Relaxed crystal structures

TbPdSb2 (P4/nmm), relaxed in r2SCAN:
{"group": "P4/nmm", "origin": 2, "cell": {"a": 4.442, "c": 9.544}, "sites": [["Tb", "2c", 0.25, 0.25, 0.2469], ["Pd", "2a", 0.75, 0.25, 0], ["Sb", "2b", 0.75, 0.25, 0.5], ["Sb", "2c", 0.25, 0.25, 0.8404]]}

Mo3Sb (Pm-3n), relaxed in r2SCAN:
{"group": "Pm-3n", "cell": {"a": 5.091}, "sites": [["Sb", "2a", 0, 0, 0], ["Mo", "6c", 0.25, 0, 0.5]]}

ZrTc2Sb (Fm-3m), relaxed in r2SCAN:
{"group": "Fm-3m", "cell": {"a": 6.483}, "sites": [["Sb", "4a", 0, 0, 0], ["Zr", "4b", 0.5, 0.5, 0.5], ["Tc", "8c", 0.25, 0.25, 0.25]]}

ScTcRuSb (F-43m), relaxed in r2SCAN:
{"group": "F-43m", "cell": {"a": 6.39}, "sites": [["Sb", "4a", 0, 0, 0], ["Sc", "4b", 0.5, 0.5, 0.5], ["Ru", "4c", 0.25, 0.25, 0.25], ["Tc", "4d", 0.75, 0.75, 0.75]]}

ThRhSb2 (P4/nmm), relaxed in PBEsol:
{"group": "P4/nmm", "origin": 2, "cell": {"a": 4.384, "c": 9.676}, "sites": [["Th", "2c", 0.25, 0.25, 0.2395], ["Rh", "2a", 0.75, 0.25, 0], ["Sb", "2b", 0.75, 0.25, 0.5], ["Sb", "2c", 0.25, 0.25, 0.8384]]}

ThRhSbN (P4/nmm), relaxed in r2SCAN:
{"group": "P4/nmm", "origin": 2, "cell": {"a": 4.211, "c": 8.953}, "sites": [["Th", "2c", 0.25, 0.25, 0.3777], ["Rh", "2a", 0.75, 0.25, 0], ["N", "2b", 0.75, 0.25, 0.5], ["Sb", "2c", 0.25, 0.25, 0.8325]]}

LiScRu4Sb2 (P4/mmm), relaxed in r2SCAN:
{"group": "P4/mmm", "cell": {"a": 4.421, "c": 6.229}, "sites": [["Sc", "1a", 0, 0, 0], ["Sb", "1c", 0.5, 0.5, 0], ["Li", "1d", 0.5, 0.5, 0.5], ["Sb", "1b", 0, 0, 0.5], ["Ru", "4i", 0, 0.5, 0.2566]]}

Th2RuPdSb4 (P-4m2), relaxed in PBEsol:
{"group": "P-4m2", "cell": {"a": 4.381, "c": 9.78}, "sites": [["Th", "2g", 0, 0.5, 0.2426], ["Ru", "1a", 0, 0, 0], ["Pd", "1b", 0.5, 0.5, 0], ["Sb", "1c", 0.5, 0.5, 0.5], ["Sb", "1d", 0, 0, 0.5], ["Sb", "2g", 0, 0.5, 0.8381]]}

ThRhSbP (P4/nmm), relaxed in PBEsol:
{"group": "P4/nmm", "origin": 2, "cell": {"a": 4.057, "c": 10.032}, "sites": [["Th", "2c", 0.25, 0.25, 0.2364], ["Rh", "2a", 0.75, 0.25, 0], ["Sb", "2b", 0.75, 0.25, 0.5], ["P", "2c", 0.25, 0.25, 0.8566]]}

Nb5AuSb2 (P-4m2), relaxed in PBEsol:
{"group": "P-4m2", "cell": {"a": 5.209, "c": 5.355}, "sites": [["Au", "1a", 0, 0, 0], ["Nb", "1d", 0, 0, 0.5], ["Sb", "2g", 0, 0.5, 0.7506], ["Nb", "4k", 0.2467, 0.5, 0.2601]]}

LiScRu4Sb2 (R-3m), relaxed in r2SCAN:
{"group": "R-3m", "cell": {"a": 4.417, "c": 21.661}, "sites": [["Sc", "3a", 0, 0, 0], ["Li", "3b", 0, 0, 0.5], ["Sb", "6c", 0, 0, 0.2477], ["Ru", "6c", 0, 0, 0.1253], ["Ru", "6c", 0, 0, 0.3757]]}

Th2TcCuSb4 (P-4m2), relaxed in PBEsol:
{"group": "P-4m2", "cell": {"a": 4.35, "c": 9.914}, "sites": [["Th", "2g", 0, 0.5, 0.2459], ["Tc", "1a", 0, 0, 0], ["Cu", "1b", 0.5, 0.5, 0], ["Sb", "1c", 0.5, 0.5, 0.5], ["Sb", "1d", 0, 0, 0.5], ["Sb", "2g", 0, 0.5, 0.843]]}

Th2RuPtSb4 (P-4m2), relaxed in r2SCAN:
{"group": "P-4m2", "cell": {"a": 4.44, "c": 9.938}, "sites": [["Th", "2g", 0, 0.5, 0.2428], ["Ru", "1a", 0, 0, 0], ["Pt", "1b", 0.5, 0.5, 0], ["Sb", "1c", 0.5, 0.5, 0.5], ["Sb", "1d", 0, 0, 0.5], ["Sb", "2g", 0, 0.5, 0.8423]]}
